Relaxed crystal structures

K2AgVCl6 (C2/m), relaxed in r2SCAN+rVV10:
{"group": "C2/m", "cell": {"a": 11.597, "b": 6.832, "c": 6.606, "beta": 103.7}, "sites": [["K", "4i", 0.328, 0, 0.2623], ["Ag", "2a", 0, 0, 0], ["V", "2c", 0, 0, 0.5], ["Cl", "4i", 0.1714, 0, 0.7974], ["Cl", "8j", 0.0879, 0.2456, 0.3303]]}

KVCl3 (P63/mmc), relaxed in r2SCAN+rVV10:
{"group": "P6_3/mmc", "cell": {"a": 6.883, "c": 5.84}, "sites": [["K", "2d", "1/3", "2/3", 0.75], ["V", "2a", 0, 0, 0], ["Cl", "6h", 0.166, 0.332, 0.25]]}

K2TcCl6 (Fm-3m), relaxed in r2SCAN+rVV10:
{"group": "Fm-3m", "cell": {"a": 9.711}, "sites": [["K", "8c", 0.25, 0.25, 0.25], ["Tc", "4a", 0, 0, 0], ["Cl", "24e", 0.2426, 0, 0]]}

K2TcOCl4 (P4/mmm), relaxed in r2SCAN+rVV10:
{"group": "P4/mmm", "cell": {"a": 7.083, "c": 3.828}, "sites": [["K", "2e", 0, 0.5, 0.5], ["Tc", "1a", 0, 0, 0], ["O", "1b", 0, 0, 0.5], ["Cl", "4j", 0.2409, 0.2409, 0]]}

KTiCl3 (P63/mmc), relaxed in r2SCAN+rVV10:
{"group": "P6_3/mmc", "cell": {"a": 6.973, "c": 5.844}, "sites": [["K", "2d", "1/3", "2/3", 0.75], ["Ti", "2a", 0, 0, 0], ["Cl", "6h", 0.1686, 0.3372, 0.25]]}

KVHCl2 (Cmcm), relaxed in r2SCAN+rVV10:
{"group": "Cmcm", "cell": {"a": 6.895, "b": 10.953, "c": 5.387}, "sites": [["K", "4c", 0, 0.6483, 0.25], ["V", "4a", 0, 0, 0], ["H", "4c", 0, 0.1144, 0.25], ["Cl", "8g", 0.2465, 0.8899, 0.25]]}

KVMoCl6 (P3), relaxed in r2SCAN+rVV10:
{"group": "P3", "cell": {"a": 6.901, "c": 5.851}, "sites": [["K", "1b", "1/3", "2/3", 0.75], ["V", "1a", 0, 0, 0.0396], ["Mo", "1a", 0, 0, 0.52], ["Cl", "3d", 0.1068, 0.3277, 0.2794], ["Cl", "3d", 0.8839, 0.6801, 0.7793]]}

K2V2HCl5 (Amm2), relaxed in r2SCAN+rVV10:
{"group": "Amm2", "cell": {"a": 5.634, "b": 6.916, "c": 11.552}, "sites": [["K", "2a", 0, 0, 0.653], ["K", "2b", 0.5, 0, 0.3335], ["V", "4c", 0.2342, 0, -0.0052], ["H", "2a", 0, 0, 0.1065], ["Cl", "4d", 0, 0.2538, 0.8965], ["Cl", "2b", 0.5, 0, 0.8274], ["Cl", "4e", 0.5, 0.2416, 0.0851]]}

K2NbVCl6 (P-3m1), relaxed in r2SCAN+rVV10:
{"group": "P-3m1", "cell": {"a": 6.983, "c": 5.815}, "sites": [["K", "2d", "1/3", "2/3", 0.7513], ["V", "1a", 0, 0, 0], ["Nb", "1b", 0, 0, 0.5], ["Cl", "6i", 0.1694, 0.8306, 0.2397]]}

KVCl3 (P-1), relaxed in r2SCAN+rVV10:
{"group": "P-1", "cell": {"a": 6.879, "b": 6.869, "c": 5.935, "alpha": 96.77, "beta": 90.55, "gamma": 119.96}, "sites": [["K", "2i", 0.3347, 0.6727, 0.7597], ["V", "1a", 0, 0, 0], ["V", "1b", 0, 0, 0.5], ["Cl", "2i", 0.1427, 0.3323, 0.2982], ["Cl", "2i", 0.6698, 0.8082, 0.2193], ["Cl", "2i", 0.1869, 0.8563, 0.2313]]}

KMoCl4 (P-1), relaxed in r2SCAN+rVV10:
{"group": "P-1", "cell": {"a": 8.215, "b": 6.797, "c": 5.82, "alpha": 89.54, "beta": 71.54, "gamma": 107.46}, "sites": [["K", "2i", 0.3907, 0.6737, 0.3323], ["Mo", "2i", 0.0967, 0.0899, 0.1802], ["Cl", "2i", 0.2035, -0.0746, 0.823], ["Cl", "2i", 0.6122, -0.141, 0.7654], ["Cl", "2i", 0.0145, 0.2522, 0.5621], ["Cl", "2i", 0.7708, 0.5729, 0.0479]]}

KMoCl4 (P-1), relaxed in r2SCAN+rVV10:
{"group": "P-1", "cell": {"a": 8.235, "b": 6.737, "c": 6.138, "alpha": 92.13, "beta": 70.32, "gamma": 106.02}, "sites": [["K", "2i", 0.4108, 0.6897, 0.3231], ["Mo", "2i", 0.1135, 0.1053, 0.2033], ["Cl", "2i", 0.1862, 0.9341, 0.8359], ["Cl", "2i", 0.5987, 0.8524, 0.753], ["Cl", "2i", 0.0027, 0.2455, 0.582], ["Cl", "2i", 0.7731, 0.5653, 0.005]]}

KVCl3 (P-1), relaxed in r2SCAN+U:
{"group": "P-1", "cell": {"a": 6.987, "b": 6.998, "c": 6.097, "alpha": 98.18, "beta": 90.5, "gamma": 120.04}, "sites": [["K", "2i", 0.3317, 0.6684, 0.7687], ["V", "1a", 0, 0, 0], ["V", "1b", 0, 0, 0.5], ["Cl", "2i", 0.1314, 0.3277, 0.3066], ["Cl", "2i", 0.6751, 0.8015, 0.2132], ["Cl", "2i", 0.1935, 0.8688, 0.2284]]}
